Relaxed structures: Fm-3m TbAs(100) on R3m InGaZnO4(11-20)

9 cells of TbAs(100) on 3 of InGaZnO4(11-20), with [013] along [1-10-1]; the film is strained by +1.4% and −4.7% in the plane and +0.7% along its normal. The learned potential PET-MAD placed the film on the substrate, for up to three pairs of terminations. DFT then relaxed up to 6 Å on each side of the interface, with the rest of the substrate held and the rest of the film rigid, and the same atoms of each slab alone.

The interface (36 As, 33 Ga, 33 In, 132 O, 36 Tb and 33 Zn atoms), relaxed in r2SCAN+rVV10:
303
Lattice="1.911 8.5737 0 -17.1989 0 0 0 0 40.96" pbc="T T F"
O -13.31 4.18 6.508
O -7.577 4.18 6.508
O -1.844 4.18 6.508
O -13.363 7.833 6.538
O -7.63 7.833 6.538
O -1.897 7.833 6.538
O -11.153 2.14 6.618
O -5.42 2.14 6.618
O 0.313 2.14 6.618
O -15.416 5.733 6.651
O -9.683 5.733 6.651
O -3.95 5.733 6.651
In -15.264 3.436 6.766
In -9.531 3.436 6.766
In -3.798 3.436 6.766
Ga -13.57 6.018 6.78
Ga -7.837 6.018 6.78
Ga -2.104 6.018 6.78
Zn -16.832 0.28 6.877
Zn -11.1 0.28 6.877
Zn -5.367 0.28 6.877
O -10.439 8.067 8.147
O -4.706 8.067 8.147
O 1.027 8.067 8.147
O -14.285 2 8.179
O -8.553 2 8.179
O -2.82 2 8.179
In -12.397 3.05 8.179
In -6.665 3.05 8.179
In -0.932 3.05 8.179
Zn -12.371 8.566 8.161
Zn -6.638 8.566 8.161
Zn -0.905 8.566 8.161
O -12.428 6.097 8.323
Ga -10.542 6.088 8.26
O -6.696 6.097 8.323
Ga -4.809 6.088 8.26
O -0.963 6.097 8.323
Ga 0.924 6.088 8.26
O -10.586 4.138 8.492
O -4.853 4.138 8.492
O 0.88 4.138 8.492
O -11.488 1.94 9.909
O -5.755 1.94 9.909
O -0.022 1.94 9.909
In -15.287 2.963 9.935
In -9.554 2.963 9.935
In -3.821 2.963 9.935
O -13.411 4.095 9.902
O -7.678 4.095 9.902
O -1.945 4.095 9.902
Ga -13.383 6.053 9.94
Ga -7.65 6.053 9.94
Ga -1.917 6.053 9.94
O -15.283 6.177 9.917
O -9.55 6.177 9.917
O -3.817 6.177 9.917
O -13.33 8.072 9.872
O -7.597 8.072 9.872
O -1.864 8.072 9.872
Zn -15.267 8.552 9.929
Zn -9.534 8.552 9.929
Zn -3.801 8.552 9.929
Zn -14.332 0.006 11.565
Zn -8.599 0.006 11.565
Zn -2.866 0.006 11.565
O -14.332 1.974 11.565
O -8.599 1.974 11.565
O -2.867 1.974 11.565
In -12.421 3.033 11.565
In -6.688 3.033 11.565
In -0.956 3.033 11.565
O -16.243 4.107 11.565
O -10.51 4.107 11.565
O -4.777 4.107 11.565
O -12.421 6.074 11.565
Ga -10.51 6.055 11.565
O -6.688 6.074 11.565
Ga -4.777 6.055 11.565
O -0.956 6.074 11.565
Ga 0.956 6.055 11.565
O -10.51 8.024 11.565
O -4.777 8.024 11.565
O 0.956 8.024 11.565
Zn -11.466 0.006 13.22
Zn -5.733 0.006 13.22
Zn 0 0.006 13.22
O -11.466 1.974 13.22
O -5.733 1.974 13.22
O 0 1.974 13.22
In -15.288 3.033 13.22
In -9.555 3.033 13.22
In -3.822 3.033 13.22
O -13.377 4.107 13.22
O -7.644 4.107 13.22
O -1.911 4.107 13.22
O -15.288 6.074 13.22
Ga -13.377 6.055 13.22
O -9.555 6.074 13.22
Ga -7.644 6.055 13.22
O -3.822 6.074 13.22
Ga -1.911 6.055 13.22
O -13.377 8.024 13.22
O -7.644 8.024 13.22
O -1.911 8.024 13.22
Zn -14.332 0.006 14.875
Zn -8.599 0.006 14.875
Zn -2.866 0.006 14.875
O -14.332 1.974 14.875
O -8.599 1.974 14.875
O -2.867 1.974 14.875
In -12.421 3.033 14.875
In -6.688 3.033 14.875
In -0.956 3.033 14.875
O -16.243 4.107 14.875
O -10.51 4.107 14.875
O -4.777 4.107 14.875
O -12.421 6.074 14.875
Ga -10.51 6.055 14.875
O -6.688 6.074 14.875
Ga -4.777 6.055 14.875
O -0.956 6.074 14.875
Ga 0.956 6.055 14.875
O -10.51 8.024 14.875
O -4.777 8.024 14.875
O 0.956 8.024 14.875
Zn -11.466 0.006 16.53
Zn -5.733 0.006 16.53
Zn 0 0.006 16.53
O -11.466 1.974 16.53
O -5.733 1.974 16.53
O 0 1.974 16.53
In -15.288 3.033 16.53
In -9.555 3.033 16.53
In -3.822 3.033 16.53
O -13.377 4.107 16.53
O -7.644 4.107 16.53
O -1.911 4.107 16.53
O -15.288 6.074 16.53
Ga -13.377 6.055 16.53
O -9.555 6.074 16.53
Ga -7.644 6.055 16.53
O -3.822 6.074 16.53
Ga -1.911 6.055 16.53
O -13.377 8.024 16.53
O -7.644 8.024 16.53
O -1.911 8.024 16.53
Zn -14.332 0.006 18.185
Zn -8.599 0.006 18.185
Zn -2.866 0.006 18.185
O -14.332 1.974 18.185
O -8.599 1.974 18.185
O -2.867 1.974 18.185
In -12.421 3.033 18.185
In -6.688 3.033 18.185
In -0.956 3.033 18.185
O -16.243 4.107 18.185
O -10.51 4.107 18.185
O -4.777 4.107 18.185
O -12.421 6.074 18.185
Ga -10.51 6.055 18.185
O -6.688 6.074 18.185
Ga -4.777 6.055 18.185
O -0.956 6.074 18.185
Ga 0.956 6.055 18.185
O -10.51 8.024 18.185
O -4.777 8.024 18.185
O 0.956 8.024 18.185
Zn -17.151 0.024 19.765
Zn -11.432 0.033 19.776
O -5.74 1.906 19.814
O -11.489 1.971 19.816
O 0.046 1.997 19.817
In -9.553 3.005 19.832
In -3.826 2.974 19.827
In -15.269 3.083 19.839
O -1.936 4.091 19.846
Ga -7.647 6.022 19.806
O -15.234 6.083 19.82
O -9.525 6.063 19.794
O -3.811 6.123 19.808
Ga -1.905 6.072 19.795
O -7.624 8.117 19.847
Zn -3.773 8.523 19.834
O -13.365 4.111 19.859
O -7.629 4.06 19.895
Ga -13.331 6.05 19.878
O -13.313 8.021 19.901
O -1.857 8.051 19.907
O -4.908 4.078 21.315
O -0.771 6.024 21.29
Zn -8.446 0.047 21.437
O -10.59 4.047 21.384
O -6.685 6.249 21.358
O 0.944 8.12 21.379
O -14.337 1.952 21.484
In -0.934 2.991 21.462
Ga -10.425 5.95 21.491
Ga -4.821 6.048 21.458
Ga 1.103 6.129 21.529
O -10.364 7.897 21.517
Zn -12.24 8.555 21.488
O -2.906 2.057 21.606
In -6.575 2.874 21.557
In -12.491 3.089 21.563
O -16.143 4.146 21.577
O -12.37 6.022 21.559
O -4.652 8.05 21.59
Zn -2.856 0.063 21.654
O -8.501 2.08 21.661
Zn -16.794 0.025 22.741
Zn -11.076 0.117 22.746
O -3.618 5.693 22.782
Ga -1.808 5.857 22.783
O -11.36 1.931 22.873
O -9.253 5.539 22.91
O -0.037 1.86 23.047
In -15.354 2.896 23.127
In -9.625 3.193 23.149
In -3.822 3.509 23.104
Ga -7.567 6.288 23.099
O -15.051 6.626 23.069
O -1.578 4.059 23.211
O -7.386 8.191 23.202
Zn -3.698 8.463 23.248
O -5.441 1.968 23.267
O -13.578 4.124 23.335
Ga -13.255 6.097 23.279
O -1.815 7.633 23.307
O -12.829 8.125 23.309
O -6.326 5.107 23.662
Tb -0.968 2.899 25.132
Tb -13.314 0.042 25.179
Tb -9.149 0.775 25.506
As -15.633 1.56 25.633
Tb -5.139 1.895 25.561
As -7.784 3.217 25.601
As 0.5 5.251 25.571
Tb -2.011 6.812 25.646
As -4.634 8.039 25.556
As -2.441 0.575 25.658
As -11.599 2.357 25.688
Tb -14.035 3.856 25.732
As -3.544 4.247 25.69
Tb -6.102 5.595 25.686
As -12.656 6.227 25.717
As -8.795 7.104 25.685
Tb -15.298 7.614 25.66
Tb -10.171 4.75 25.877
As -13.139 0.019 28.502
Tb -2.49 0.521 28.531
As -9.08 0.923 28.531
Tb 0.457 5.234 28.52
As -2.077 6.679 28.547
As -15.231 7.647 28.531
Tb -4.628 8.089 28.539
Tb -15.661 1.471 28.57
As -5.084 1.909 28.554
Tb -11.635 2.349 28.6
As -1 2.877 28.556
Tb -7.611 3.308 28.581
As -14.157 3.834 28.608
Tb -3.546 4.263 28.571
As -10.159 4.758 28.641
As -6.122 5.693 28.618
Tb -12.703 6.234 28.613
Tb -8.676 7.16 28.563
Tb -13.12 0.007 31.496
As -2.504 0.483 31.466
Tb -9.086 0.959 31.496
As -15.669 1.436 31.466
Tb -5.052 1.912 31.496
As -11.634 2.389 31.466
Tb -1.017 2.865 31.496
As -7.6 3.341 31.466
Tb -14.182 3.817 31.496
As -3.566 4.294 31.466
Tb -10.148 4.77 31.496
As 0.468 5.246 31.466
Tb -6.113 5.723 31.496
As -12.696 6.199 31.466
Tb -2.079 6.675 31.496
As -8.662 7.152 31.466
Tb -15.244 7.628 31.496
As -4.628 8.104 31.466
Tb -2.506 0.487 34.299
Tb -15.67 1.439 34.299
Tb -11.636 2.392 34.299
Tb -7.601 3.344 34.299
Tb -3.567 4.297 34.299
Tb 0.467 5.25 34.299
Tb -12.697 6.202 34.299
Tb -8.663 7.155 34.299
Tb -4.629 8.108 34.299
As -13.12 0.008 34.451
As -9.086 0.961 34.451
As -5.052 1.914 34.451
As -1.017 2.866 34.451
As -14.182 3.819 34.451
As -10.148 4.772 34.451
As -6.113 5.724 34.451
As -2.079 6.677 34.451
As -15.243 7.63 34.451

The strained slab of Fm-3m TbAs(100) alone (36 As and 36 Tb atoms), relaxed in r2SCAN+rVV10:
72
Lattice="1.911 8.5737 0 -17.1989 0 0 0 0 22.4" pbc="T T F"
As -2.489 0.492 6.775
As -15.653 1.445 6.775
As -11.619 2.397 6.775
As -7.585 3.35 6.775
As -3.55 4.303 6.775
As 0.484 5.255 6.775
As -12.681 6.208 6.775
As -8.646 7.16 6.775
As -4.612 8.113 6.775
Tb -13.107 0.018 6.93
Tb -9.073 0.97 6.93
Tb -5.038 1.923 6.93
Tb -1.004 2.875 6.93
Tb -14.168 3.828 6.93
Tb -10.134 4.781 6.93
Tb -6.1 5.733 6.93
Tb -2.066 6.686 6.93
Tb -15.23 7.639 6.93
Tb -2.489 0.491 9.726
Tb -15.653 1.444 9.726
Tb -11.619 2.396 9.726
Tb -7.585 3.349 9.726
Tb -3.551 4.301 9.726
Tb 0.484 5.254 9.726
Tb -12.681 6.207 9.726
Tb -8.647 7.159 9.726
Tb -4.612 8.112 9.726
As -13.106 0.014 9.767
As -9.071 0.967 9.767
As -5.037 1.919 9.767
As -1.003 2.872 9.767
As -14.167 3.825 9.767
As -10.133 4.777 9.767
As -6.099 5.73 9.767
As -2.064 6.683 9.767
As -15.229 7.635 9.767
As -2.489 0.489 12.64
As -15.653 1.441 12.64
As -11.619 2.394 12.64
As -7.585 3.347 12.64
As -3.55 4.299 12.64
As 0.484 5.252 12.64
As -12.681 6.205 12.64
As -8.646 7.157 12.64
As -4.612 8.11 12.64
Tb -13.105 0.012 12.67
Tb -9.071 0.965 12.67
Tb -5.036 1.918 12.67
Tb -1.002 2.87 12.67
Tb -14.166 3.823 12.67
Tb -10.132 4.776 12.67
Tb -6.098 5.728 12.67
Tb -2.063 6.681 12.67
Tb -15.228 7.633 12.67
Tb -2.49 0.492 15.473
Tb -15.655 1.445 15.473
Tb -11.62 2.397 15.473
Tb -7.586 3.35 15.473
Tb -3.552 4.303 15.473
Tb 0.483 5.255 15.473
Tb -12.682 6.208 15.473
Tb -8.648 7.16 15.473
Tb -4.613 8.113 15.473
As -13.105 0.014 15.625
As -9.07 0.967 15.625
As -5.036 1.919 15.625
As -1.002 2.872 15.625
As -14.166 3.825 15.625
As -10.132 4.777 15.625
As -6.098 5.73 15.625
As -2.063 6.682 15.625
As -15.228 7.635 15.625
